Relaxed surfaces of Nb4SnC3 (P63/mmc)

Miller indices refer to the conventional cell with roughly a = 3.2 Å, c = 24.4 Å. A slab's termination, or an adsorbate's site, needn't be the most stable one. Unless it was free, the lattice is the bulk crystal's, which may come from another functional.

A (10-12) slab (24 C, 32 Nb and 8 Sn atoms), relaxed in PBEsol with the first 38 atoms held:
64
Lattice="3.163 0 0 0 25.0427 0 0 0 29.7782" pbc="T T F"
Nb 0 14.367 11.697
C 0 7.8 12.096
Nb 0 24.331 12.059
C 1.581 13.048 12.337
Nb 1.581 21.559 12.373
Nb 1.581 6.481 12.736
Nb 0 19.002 12.736
Nb 0 11.61 12.95
Sn 0 3.964 13.107
C 1.581 0.327 13.228
C 1.581 10.124 13.553
C 0 22.646 13.553
C 1.581 19.922 13.878
Sn 0 16.285 13.998
Nb 0 8.639 14.155
Nb 0 1.247 14.37
Nb 1.581 13.768 14.37
Nb 1.581 23.732 14.732
C 1.581 7.201 14.769
C 0 12.449 15.009
Nb 0 20.96 15.046
Nb 0 5.881 15.409
Nb 1.581 18.403 15.409
Nb 1.581 11.011 15.623
Sn 1.581 3.364 15.78
C 0 24.77 15.9
C 0 9.525 16.226
C 1.581 22.047 16.226
C 0 19.323 16.551
Sn 1.581 15.686 16.671
Nb 1.581 8.039 16.828
Nb 1.581 0.648 17.042
Nb 0 13.169 17.042
C 0 6.602 17.442
Nb 0 23.133 17.405
C 1.581 11.849 17.682
Nb 1.581 20.361 17.719
Nb 1.581 5.282 18.081
Nb 0 20.136 7.697
Sn 0 17.326 8.118
C 1.581 21.219 8.517
Nb 1.581 14.919 9.226
C 0 13.57 9.576
Nb 0 22.154 9.873
Nb 1.581 19.579 10.064
Nb 1.581 12.173 10.412
C 1.581 23.347 10.848
C 0 10.686 10.865
Sn 1.581 16.944 11.159
C 0 20.526 11.219
Nb 1.581 9.327 11.632
Nb 0 10.323 18.146
Sn 0 2.705 18.619
C 1.581 24.166 18.559
C 1.581 8.964 18.913
C 0 21.346 18.93
Nb 0 7.477 19.366
Nb 0 0.07 19.714
Nb 1.581 22.539 19.905
C 1.581 6.08 20.202
Nb 0 4.73 20.553
C 0 23.473 21.262
Sn 1.581 2.324 21.66
Nb 1.581 24.557 22.081

A (0001) slab (6 C, 8 Nb and 2 Sn atoms), relaxed in PBEsol with the first 9 atoms held:
16
Lattice="3.163 0 0 -1.5815 2.7392 0 0 0 36.8414" pbc="T T F"
Nb 0 1.826 12.442
C 1.581 0.913 13.711
Nb 0 0 14.859
Sn 0 1.826 17.233
Nb 0 0 19.608
C 1.581 0.913 20.756
Nb 0 1.826 22.024
C 0 0 23.342
Nb 1.581 0.913 24.66
Nb 0 0 7.409
C 0 1.826 8.511
Nb 1.581 0.913 9.819
C 0 0 11.133
C 0 1.826 25.944
Nb 0 0 27.085
Sn 1.581 0.913 29.61

A (10-18) slab (36 C, 48 Nb and 12 Sn atoms), relaxed in PBEsol:
96
Lattice="3.163 0 0 0 32.8228 0 0 0 26.9608" pbc="T T F"
Sn 1.581 21.972 7.325
C 0 0.423 7.453
Nb 1.581 8.252 8.022
C 0 9.628 7.988
Nb 1.581 24.718 8.035
Nb 0 31.251 8.171
Nb 1.581 11.203 8.433
C 0 12.735 8.439
C 0 29.16 8.546
Nb 1.581 0.925 8.58
Sn 1.581 4.105 8.654
C 0 15.862 8.72
Nb 1.581 14.235 8.792
Nb 1.581 17.215 9.024
Nb 0 27.161 9.098
Sn 0 19.826 9.21
C 0 24.867 9.378
C 1.581 31.72 9.476
Nb 0 6.289 9.922
Nb 0 22.731 9.911
C 1.581 7.77 10.044
Nb 1.581 29.537 10.092
Nb 0 9.323 10.291
C 1.581 10.935 10.489
C 1.581 27.372 10.525
Nb 0 12.491 10.743
Sn 0 2.243 10.853
C 1.581 14.045 10.886
Nb 1.581 25.173 10.932
Nb 0 15.535 10.986
Nb 0 31.976 10.951
C 1.581 23 11.352
C 0 29.937 11.608
Sn 1.581 18.009 11.661
Nb 1.581 4.479 11.93
Nb 1.581 20.906 11.855
C 0 5.954 12.034
Nb 0 27.716 12.085
Nb 1.581 7.516 12.235
C 0 9.089 12.495
C 0 25.524 12.508
Nb 1.581 10.665 12.698
C 0 12.232 12.922
Nb 0 23.312 12.891
Nb 1.581 13.703 13.017
Sn 1.581 0.313 13.117
Nb 1.581 30.136 13.072
C 0 21.131 13.324
C 1.581 28.055 13.637
Sn 0 16.051 13.844
Nb 0 2.66 13.944
Nb 0 19.05 13.889
C 1.581 4.131 14.039
Nb 1.581 25.874 14.07
Nb 0 5.699 14.262
C 1.581 7.274 14.466
C 1.581 23.662 14.452
Nb 0 8.847 14.726
C 1.581 10.41 14.926
Nb 1.581 21.471 14.876
Nb 0 11.884 15.031
Nb 0 28.281 15.106
Sn 0 31.178 15.3
C 1.581 19.25 15.352
C 0 26.186 15.609
Nb 1.581 0.829 15.975
Nb 1.581 17.211 16.01
Nb 0 24.013 16.029
C 0 2.319 16.075
Sn 1.581 14.121 16.107
Nb 1.581 3.872 16.217
C 0 21.814 16.436
C 0 5.429 16.472
Nb 1.581 7.041 16.67
C 0 8.594 16.917
Nb 0 19.649 16.869
Nb 1.581 10.075 17.039
Nb 1.581 26.456 17.049
C 0 17.467 17.485
C 1.581 24.319 17.583
Sn 1.581 29.36 17.751
Nb 1.581 22.026 17.863
Nb 0 31.972 17.937
C 1.581 0.501 18.241
Nb 0 2.129 18.169
Sn 0 12.259 18.307
Nb 0 15.438 18.381
C 1.581 20.026 18.415
C 1.581 3.629 18.521
Nb 0 5.16 18.527
Nb 1.581 17.935 18.789
Nb 0 8.111 18.939
Nb 0 24.469 18.925
C 1.581 6.735 18.973
C 1.581 15.941 19.508
Sn 0 27.214 19.636

A (10-11) slab (24 C, 32 Nb and 8 Sn atoms), relaxed in PBEsol with the first 40 atoms held:
64
Lattice="3.163 0 0 1.5815 24.5892 0 0 0 30.3948" pbc="T T F"
Sn 1.581 17.704 11.662
C 3.163 11.532 11.889
Nb 1.581 22.466 12.196
Nb 3.163 15.243 12.305
C 3.163 1.757 12.631
Nb 1.581 10.12 12.65
Nb 3.163 19.963 12.834
C 1.581 14.001 13.085
C 3.163 23.674 13.25
C 3.163 8.758 13.416
Nb 1.581 2.796 13.666
Nb 3.163 12.638 13.851
C 1.581 21.001 13.87
Nb 1.581 7.516 14.195
Nb 3.163 0.293 14.305
Sn 3.163 17.399 14.385
C 1.581 11.227 14.611
Sn 3.163 5.054 14.838
Nb 3.163 22.161 14.918
Nb 1.581 14.938 15.027
C 1.581 1.452 15.353
Nb 3.163 9.815 15.372
Nb 1.581 19.658 15.557
C 3.163 13.695 15.807
C 1.581 23.369 15.973
C 1.581 8.453 16.138
Nb 3.163 2.49 16.389
Nb 1.581 12.333 16.573
C 3.163 20.696 16.592
Nb 3.163 7.21 16.918
Nb 3.163 24.577 17.027
Sn 1.581 17.094 17.107
C 3.163 10.921 17.334
Sn 1.581 4.749 17.56
Nb 1.581 21.855 17.64
Nb 3.163 14.632 17.75
C 3.163 1.147 18.075
Nb 1.581 9.51 18.094
C 1.581 13.39 18.529
C 3.163 23.063 18.695
Nb 3.163 20.497 7.72
C 1.581 21.66 8.422
Sn 3.163 17.787 8.49
Nb 3.163 22.743 9.651
Nb 1.581 15.557 9.811
Nb 1.581 20.198 10.147
C 3.163 14.242 10.285
C 1.581 24.013 10.527
C 3.163 21.297 11.17
Nb 1.581 12.944 11.264
Nb 1.581 0.465 11.696
C 3.163 8.16 18.856
Nb 1.581 2.225 19.102
Nb 3.163 11.92 19.16
Nb 1.581 6.878 19.619
Nb 1.581 24.314 19.61
C 1.581 10.646 20.067
Sn 3.163 4.446 20.339
Nb 3.163 9.213 20.672
C 1.581 0.782 20.85
Nb 3.163 1.943 21.633
C 1.581 7.904 21.646
Nb 3.163 6.602 22.154
Sn 1.581 4.138 23.096

A (10-10) slab (24 C, 32 Nb and 8 Sn atoms), relaxed in PBEsol with the first 40 atoms held:
64
Lattice="3.163 0 0 0 24.4362 0 0 0 30.3022" pbc="T T F"
Nb 1.581 1.318 11.955
Nb 1.581 10.9 11.955
C 1.581 14.805 11.955
C 1.581 21.849 11.955
C 0 2.587 12.868
C 0 9.631 12.868
Nb 0 13.536 12.868
Sn 0 18.327 12.868
Nb 0 23.118 12.868
C 1.581 0 13.782
Nb 1.581 3.734 13.782
Nb 1.581 8.484 13.782
C 1.581 12.218 13.782
Nb 1.581 15.952 13.782
Nb 1.581 20.702 13.782
Nb 0 1.318 14.695
Sn 0 6.109 14.695
Nb 0 10.9 14.695
C 0 14.805 14.695
C 0 21.849 14.695
C 1.581 2.587 15.608
C 1.581 9.631 15.608
Nb 1.581 13.536 15.608
Sn 1.581 18.327 15.608
Nb 1.581 23.118 15.608
C 0 0 16.521
Nb 0 3.734 16.521
Nb 0 8.484 16.521
C 0 12.218 16.521
Nb 0 15.952 16.521
Nb 0 20.702 16.521
Nb 1.581 1.318 17.434
Sn 1.581 6.109 17.434
Nb 1.581 10.9 17.434
C 1.581 14.805 17.434
C 1.581 21.849 17.434
C 0 2.587 18.347
C 0 9.631 18.347
Nb 0 13.536 18.347
Nb 0 23.118 18.347
Sn 0 18.327 7.301
Nb 1.581 15.976 8.51
Nb 1.581 20.679 8.51
C 0 14.735 9.167
C 0 21.919 9.167
Sn 1.581 18.327 10.068
Nb 1.581 13.535 10.272
Nb 1.581 23.119 10.272
C 0 0.074 10.991
C 0 12.144 10.991
Nb 0 15.984 11.056
Nb 0 20.67 11.056
Nb 1.581 3.766 19.246
Nb 1.581 8.452 19.246
C 1.581 12.292 19.311
C 1.581 24.362 19.311
Nb 0 1.317 20.03
Nb 0 10.901 20.03
Sn 0 6.109 20.234
C 1.581 2.517 21.135
C 1.581 9.701 21.135
Nb 0 3.758 21.792
Nb 0 8.461 21.792
Sn 1.581 6.109 23.001

A (10-13) slab (24 C, 32 Nb and 8 Sn atoms), relaxed in PBEsol with the first 26 atoms held:
64
Lattice="3.163 0 0 1.5815 25.7809 0 0 0 27.6412" pbc="T T F"
Sn 1.581 2.007 11.488
C 3.163 11.122 11.664
Nb 1.581 9.629 12.125
Nb 3.163 24.955 12.462
C 3.163 8.088 12.57
Nb 3.163 19.584 12.583
Nb 1.581 22.374 12.557
Nb 1.581 17.003 12.678
Nb 1.581 6.548 13.015
C 3.163 5.054 13.476
Sn 1.581 14.17 13.652
Nb 3.163 11.628 13.76
C 3.163 23.285 13.827
C 3.163 17.799 13.909
C 1.581 20.542 13.868
Nb 1.581 3.676 13.976
Sn 3.163 1.134 14.085
C 1.581 10.249 14.26
Nb 3.163 8.755 14.721
Nb 1.581 24.082 15.059
C 1.581 7.215 15.166
Nb 1.581 18.711 15.179
Nb 3.163 21.5 15.154
Nb 3.163 16.13 15.274
Nb 3.163 5.675 15.612
C 1.581 4.181 16.073
Nb 1.581 18.695 7.648
Nb 3.163 21.35 7.672
Sn 1.581 15.849 7.89
C 3.163 19.524 8.745
C 1.581 22.312 8.661
Nb 3.163 13.324 8.789
C 1.581 11.945 8.993
Nb 3.163 10.459 9.667
C 1.581 8.928 9.956
Nb 1.581 20.446 10.027
Nb 3.163 17.832 10.101
Nb 3.163 23.125 10.09
Nb 3.163 7.49 10.57
C 1.581 5.899 10.835
Sn 3.163 15.121 10.928
Nb 1.581 12.526 11.191
C 1.581 24.206 11.202
C 1.581 18.659 11.323
C 3.163 21.427 11.291
Nb 3.163 4.566 11.409
Nb 1.581 10.721 16.34
C 1.581 16.877 16.261
C 1.581 22.416 16.408
Nb 3.163 2.769 16.538
Sn 3.163 13.26 16.452
C 3.163 19.689 16.455
Sn 1.581 0.178 16.829
C 3.163 9.387 16.904
Nb 1.581 7.803 17.168
Nb 1.581 20.67 17.584
Nb 3.163 23.249 17.656
C 3.163 6.364 17.783
Nb 1.581 4.838 18.068
C 3.163 3.356 18.74
Nb 1.581 1.983 18.957
C 3.163 21.458 19.035
Sn 1.581 25.283 19.834
Nb 1.581 22.452 19.957

A (10-14) slab (30 C, 40 Nb and 10 Sn atoms), relaxed in PBEsol:
80
Lattice="3.163 0 0 0 26.7802 0 0 0 27.8335" pbc="T T F"
Sn 0 15.879 7.55
Nb 0 18.702 7.581
Nb 1.581 21.283 7.779
C 0 11.977 8.342
Nb 1.581 13.354 8.254
C 1.581 19.427 8.756
C 0 22.131 8.827
Nb 1.581 10.448 8.872
C 0 8.918 8.982
C 1.581 24.931 9.206
Sn 0 1.927 9.388
Nb 1.581 7.429 9.413
C 0 5.834 9.476
Nb 1.581 4.454 9.877
Nb 1.581 17.656 9.974
Nb 0 20.246 10.116
Nb 1.581 23.037 10.197
Nb 0 25.632 10.225
Nb 0 12.343 10.602
Sn 1.581 14.903 10.551
C 1.581 10.889 10.924
Nb 0 9.37 11.241
C 0 18.358 11.262
C 1.581 21.126 11.434
C 1.581 7.802 11.46
C 0 23.901 11.525
Nb 0 6.216 11.741
Sn 1.581 0.78 11.982
C 1.581 4.684 11.985
Nb 0 3.255 12.308
Nb 0 16.569 12.477
Nb 1.581 19.175 12.608
Nb 0 22.001 12.733
Nb 1.581 24.601 12.836
Nb 1.581 11.214 13.052
Sn 0 13.723 13.206
C 0 9.789 13.405
Nb 1.581 8.226 13.659
C 1.581 17.281 13.774
C 0 6.666 13.917
C 0 20.056 13.917
C 1.581 22.83 14.06
Nb 1.581 5.106 14.175
C 0 3.543 14.429
Sn 0 26.389 14.628
Nb 1.581 2.117 14.782
Nb 1.581 15.511 14.998
Nb 0 18.11 15.1
Nb 1.581 20.936 15.226
Nb 0 23.542 15.357
Nb 0 10.076 15.526
C 1.581 8.647 15.849
Sn 1.581 12.552 15.852
Nb 0 7.116 16.093
C 0 16.211 16.308
C 1.581 5.53 16.373
C 1.581 18.986 16.4
Nb 0 3.961 16.592
C 0 21.754 16.571
C 1.581 2.442 16.91
Nb 0 0.989 17.231
Sn 1.581 25.209 17.283
Nb 0 14.48 17.609
Nb 1.581 17.075 17.637
Nb 0 19.865 17.717
Nb 1.581 22.455 17.86
Nb 1.581 8.877 17.957
Nb 1.581 5.903 18.42
C 0 7.497 18.358
Sn 0 11.404 18.446
C 1.581 15.181 18.627
C 0 4.413 18.852
Nb 1.581 2.883 18.962
C 0 17.98 19.006
C 1.581 20.684 19.077
C 0 1.354 19.491
Nb 1.581 26.758 19.58
Nb 1.581 18.829 20.054
Nb 0 21.41 20.253
Sn 0 24.232 20.284

A (10-15) slab (30 C, 40 Nb and 10 Sn atoms), relaxed in PBEsol with the first 27 atoms held:
80
Lattice="3.163 0 0 1.5815 28.0127 0 0 0 26.2593" pbc="T T F"
Nb 3.163 0.579 11.137
Nb 1.581 6.061 11.07
C 1.581 21.292 11.233
C 3.163 23.995 11.701
C 1.581 26.698 12.169
Nb 3.163 13.916 12.332
Nb 1.581 19.398 12.264
C 1.581 12.468 12.567
Nb 3.163 21.952 12.649
Nb 3.163 10.915 12.743
Sn 1.581 16.434 12.696
C 1.581 9.319 12.896
Nb 3.163 7.723 13.048
Sn 1.581 2.204 13.095
Nb 1.581 24.698 13.142
C 1.581 6.17 13.224
Nb 3.163 4.722 13.459
Nb 3.163 27.252 13.527
C 3.163 19.953 13.622
C 1.581 22.656 14.09
C 3.163 25.358 14.558
Nb 1.581 12.576 14.721
Nb 3.163 18.059 14.654
C 3.163 11.129 14.957
Nb 1.581 20.613 15.039
Nb 1.581 9.576 15.133
Sn 3.163 15.094 15.086
Sn 1.581 19.111 7.349
C 3.163 1.216 7.524
Nb 1.581 21.941 7.63
C 1.581 15.096 7.731
Nb 3.163 16.481 7.781
Sn 1.581 4.981 8.035
C 1.581 11.968 8.115
Nb 3.163 13.511 8.12
Nb 3.163 24.617 8.057
C 1.581 8.846 8.409
Nb 3.163 10.442 8.446
Nb 1.581 27.383 8.462
Nb 1.581 1.892 8.568
Nb 3.163 7.443 8.715
C 3.163 22.611 8.827
C 1.581 25.288 9.27
C 1.581 0.035 9.742
Nb 3.163 20.686 9.886
Nb 1.581 15.271 10.007
C 3.163 13.781 10.19
Sn 3.163 17.876 10.19
Nb 1.581 23.289 10.278
Nb 1.581 12.235 10.396
Sn 3.163 3.613 10.531
C 3.163 10.655 10.514
Nb 1.581 9.048 10.699
Nb 3.163 25.979 10.736
C 3.163 7.505 10.837
C 3.163 7.978 15.29
Nb 1.581 6.402 15.401
Nb 3.163 23.384 15.511
Sn 3.163 0.772 15.579
C 3.163 4.855 15.597
Nb 1.581 3.367 15.785
Nb 1.581 25.982 15.894
C 1.581 18.586 16.02
C 3.163 21.327 16.465
C 1.581 24.066 16.949
Nb 3.163 11.194 17.081
Nb 1.581 16.73 17.142
Nb 3.163 8.188 17.365
C 1.581 9.79 17.407
Nb 3.163 19.342 17.589
Nb 3.163 5.117 17.671
C 1.581 6.661 17.685
Sn 1.581 13.68 17.676
Nb 1.581 21.931 17.777
Nb 3.163 2.143 18
C 1.581 3.53 18.059
C 3.163 17.29 18.224
Nb 3.163 24.679 18.155
Sn 3.163 27.524 18.429
C 1.581 20.157 18.675
